Relaxed structures from a DFT study of MoOF3 adsorbed on Mo(110)

They can include metastable forms and reference structures, such as a clean host or a free molecule. Learned potentials proposed many of the starting structures, and made any amorphous part.

A slab (F3Mo65O), relaxed in rev-vdW-DF2 with the first 32 atoms held:
69
Lattice="10.9074 0 0 -3.6358 10.2836 0 0 0 22.5" pbc="T T F"
Mo 0 0 6
Mo 2.727 0 6
Mo 5.454 0 6
Mo 8.181 0 6
Mo -0.909 2.571 6
Mo 1.818 2.571 6
Mo 4.545 2.571 6
Mo 7.272 2.571 6
Mo -1.818 5.142 6
Mo 0.909 5.142 6
Mo 3.636 5.142 6
Mo 6.363 5.142 6
Mo -2.727 7.713 6
Mo 0 7.713 6
Mo 2.727 7.713 6
Mo 5.454 7.713 6
Mo 0.909 1.285 8.226
Mo 3.636 1.285 8.226
Mo 6.363 1.285 8.226
Mo 9.089 1.285 8.226
Mo 0 3.856 8.226
Mo 2.727 3.856 8.226
Mo 5.454 3.856 8.226
Mo 8.181 3.856 8.226
Mo -0.909 6.427 8.226
Mo 1.818 6.427 8.226
Mo 4.545 6.427 8.226
Mo 7.272 6.427 8.226
Mo -1.818 8.998 8.226
Mo 0.909 8.998 8.226
Mo 3.636 8.998 8.226
Mo 6.363 8.998 8.226
Mo 5.482 0.033 10.43
Mo 9.067 5.104 10.431
Mo -0.897 2.557 10.46
Mo 1.816 2.572 10.454
Mo 4.535 2.585 10.463
Mo 7.272 2.571 10.471
Mo 6.346 5.146 10.462
Mo 0.888 5.158 10.477
Mo 3.609 5.161 10.475
Mo -2.709 7.692 10.469
Mo -0.007 7.717 10.464
Mo 2.704 7.727 10.477
Mo 5.452 7.714 10.454
Mo -3.605 10.262 10.477
Mo -0.883 10.274 10.47
Mo 4.562 10.277 10.46
Mo 0.923 1.281 12.601
Mo 3.627 1.339 12.575
Mo 6.381 1.31 12.564
Mo 9.101 1.278 12.595
Mo 0.014 3.801 12.583
Mo 8.164 3.832 12.564
Mo 2.713 3.868 12.592
Mo 5.443 3.864 12.6
Mo -0.981 6.311 12.64
Mo 4.529 6.436 12.592
Mo 7.218 6.419 12.575
Mo 3.693 9.004 12.583
Mo 6.372 8.987 12.601
Mo 0.995 9.105 12.641
Mo 1.802 6.438 12.743
Mo -1.822 9.001 12.802
Mo -0.088 7.775 14.634
F -1.085 6.039 14.789
O -1.582 8.832 14.794
F 1.216 9.293 14.789
F 1.602 6.58 14.897

A slab (F3Mo65O), relaxed in rev-vdW-DF2 with the first 32 atoms held:
69
Lattice="10.9074 0 0 -3.6358 10.2836 0 0 0 22.5" pbc="T T F"
Mo 0 0 6
Mo 2.727 0 6
Mo 5.454 0 6
Mo 8.181 0 6
Mo -0.909 2.571 6
Mo 1.818 2.571 6
Mo 4.545 2.571 6
Mo 7.272 2.571 6
Mo -1.818 5.142 6
Mo 0.909 5.142 6
Mo 3.636 5.142 6
Mo 6.363 5.142 6
Mo -2.727 7.713 6
Mo 0 7.713 6
Mo 2.727 7.713 6
Mo 5.454 7.713 6
Mo 0.909 1.285 8.226
Mo 3.636 1.285 8.226
Mo 6.363 1.285 8.226
Mo 9.089 1.285 8.226
Mo 0 3.856 8.226
Mo 2.727 3.856 8.226
Mo 5.454 3.856 8.226
Mo 8.181 3.856 8.226
Mo -0.909 6.427 8.226
Mo 1.818 6.427 8.226
Mo 4.545 6.427 8.226
Mo 7.272 6.427 8.226
Mo -1.818 8.998 8.226
Mo 0.909 8.998 8.226
Mo 3.636 8.998 8.226
Mo 6.363 8.998 8.226
Mo 0 0 10.448
Mo 4.536 2.533 10.445
Mo 6.395 5.163 10.445
Mo 8.163 0.016 10.487
Mo 1.816 2.571 10.454
Mo 7.251 2.586 10.493
Mo 9.977 2.582 10.487
Mo 0.916 5.136 10.455
Mo 3.637 5.141 10.454
Mo -1.804 5.152 10.456
Mo -2.727 7.724 10.473
Mo 0.002 7.711 10.473
Mo 2.735 7.708 10.455
Mo 5.453 7.715 10.454
Mo -0.92 10.28 10.473
Mo 1.813 10.267 10.456
Mo 9.165 1.232 12.646
Mo 0.886 1.288 12.604
Mo 3.613 1.297 12.583
Mo 0.045 3.866 12.601
Mo 2.682 3.867 12.623
Mo 5.386 3.904 12.614
Mo -0.901 6.43 12.574
Mo 1.833 6.417 12.602
Mo 7.253 6.445 12.583
Mo 4.519 6.466 12.623
Mo -1.825 9.003 12.6
Mo 0.909 8.99 12.574
Mo 3.642 8.952 12.601
Mo 6.353 9.019 12.604
Mo 6.316 1.199 12.714
Mo 8.246 3.929 12.714
O 7.872 2.146 13.926
Mo 6.333 3.234 14.698
F 5.549 1.378 14.853
F 7.822 4.592 14.854
F 5.27 3.986 16.056

A slab (F3Mo65O), relaxed in rev-vdW-DF2 with the first 32 atoms held:
69
Lattice="10.9074 0 0 -3.6358 10.2836 0 0 0 22.5" pbc="T T F"
Mo 0 0 6
Mo 2.727 0 6
Mo 5.454 0 6
Mo 8.181 0 6
Mo -0.909 2.571 6
Mo 1.818 2.571 6
Mo 4.545 2.571 6
Mo 7.272 2.571 6
Mo -1.818 5.142 6
Mo 0.909 5.142 6
Mo 3.636 5.142 6
Mo 6.363 5.142 6
Mo -2.727 7.713 6
Mo 0 7.713 6
Mo 2.727 7.713 6
Mo 5.454 7.713 6
Mo 0.909 1.285 8.226
Mo 3.636 1.285 8.226
Mo 6.363 1.285 8.226
Mo 9.089 1.285 8.226
Mo 0 3.856 8.226
Mo 2.727 3.856 8.226
Mo 5.454 3.856 8.226
Mo 8.181 3.856 8.226
Mo -0.909 6.427 8.226
Mo 1.818 6.427 8.226
Mo 4.545 6.427 8.226
Mo 7.272 6.427 8.226
Mo -1.818 8.998 8.226
Mo 0.909 8.998 8.226
Mo 3.636 8.998 8.226
Mo 6.363 8.998 8.226
Mo 5.472 0.026 10.431
Mo 9.065 5.108 10.421
Mo -0.903 2.566 10.464
Mo 1.818 2.564 10.46
Mo 4.54 2.577 10.462
Mo 7.269 2.566 10.468
Mo 0.898 5.145 10.467
Mo 6.356 5.146 10.464
Mo 3.618 5.154 10.469
Mo -2.72 7.704 10.467
Mo 0.006 7.721 10.46
Mo 2.702 7.723 10.478
Mo 5.448 7.71 10.46
Mo -3.618 10.271 10.469
Mo -0.891 10.264 10.478
Mo 4.552 10.282 10.462
Mo 0.918 1.272 12.596
Mo 3.641 1.307 12.586
Mo 6.383 1.315 12.581
Mo 9.097 1.28 12.596
Mo -0.012 3.842 12.594
Mo 2.718 3.845 12.589
Mo 5.447 3.862 12.596
Mo 8.187 3.865 12.587
Mo -0.921 6.412 12.591
Mo 4.529 6.431 12.596
Mo 7.262 6.412 12.594
Mo 3.654 9.01 12.586
Mo 6.356 8.986 12.589
Mo 1.833 6.374 12.727
Mo -1.874 8.995 12.727
Mo 0.951 9.058 12.682
O 0.887 8.968 14.643
Mo -0.175 7.463 14.773
F 1.56 6.394 14.873
F -1.762 8.745 14.875
F -0.942 6.377 16.1

A slab (F3Mo65O), relaxed in rev-vdW-DF2 with the first 32 atoms held:
69
Lattice="10.9074 0 0 -3.6358 10.2836 0 0 0 22.5" pbc="T T F"
Mo 0 0 6
Mo 2.727 0 6
Mo 5.454 0 6
Mo 8.181 0 6
Mo -0.909 2.571 6
Mo 1.818 2.571 6
Mo 4.545 2.571 6
Mo 7.272 2.571 6
Mo -1.818 5.142 6
Mo 0.909 5.142 6
Mo 3.636 5.142 6
Mo 6.363 5.142 6
Mo -2.727 7.713 6
Mo 0 7.713 6
Mo 2.727 7.713 6
Mo 5.454 7.713 6
Mo 0.909 1.285 8.226
Mo 3.636 1.285 8.226
Mo 6.363 1.285 8.226
Mo 9.089 1.285 8.226
Mo 0 3.856 8.226
Mo 2.727 3.856 8.226
Mo 5.454 3.856 8.226
Mo 8.181 3.856 8.226
Mo -0.909 6.427 8.226
Mo 1.818 6.427 8.226
Mo 4.545 6.427 8.226
Mo 7.272 6.427 8.226
Mo -1.818 8.998 8.226
Mo 0.909 8.998 8.226
Mo 3.636 8.998 8.226
Mo 6.363 8.998 8.226
Mo 0.927 5.172 10.422
Mo -3.613 10.279 10.438
Mo 4.524 10.266 10.443
Mo 2.711 0.018 10.474
Mo 5.436 0.008 10.463
Mo 1.804 2.581 10.483
Mo 4.543 2.567 10.475
Mo 7.265 2.557 10.48
Mo 9.997 2.56 10.468
Mo -1.816 5.137 10.472
Mo 3.635 5.139 10.455
Mo 6.372 5.135 10.47
Mo -2.725 7.713 10.455
Mo -0.007 7.719 10.473
Mo 2.727 7.72 10.469
Mo 5.458 7.708 10.455
Mo 9.167 1.134 12.549
Mo 3.67 1.314 12.604
Mo -0.001 3.881 12.625
Mo 2.71 3.871 12.623
Mo 5.374 3.918 12.584
Mo -0.907 6.448 12.598
Mo 1.808 6.417 12.576
Mo 4.533 6.436 12.614
Mo 7.264 6.439 12.595
Mo -1.84 9.033 12.589
Mo 0.927 9.046 12.606
Mo 3.613 8.983 12.565
Mo 6.363 8.976 12.599
Mo 6.402 1.365 12.699
Mo 8.119 3.939 12.746
Mo 0.926 1.245 12.796
O 8.006 2.112 13.92
Mo 9.852 2.849 14.628
F 0.484 1.415 14.829
F 8.439 4.315 14.9
F -0.105 3.571 16.081
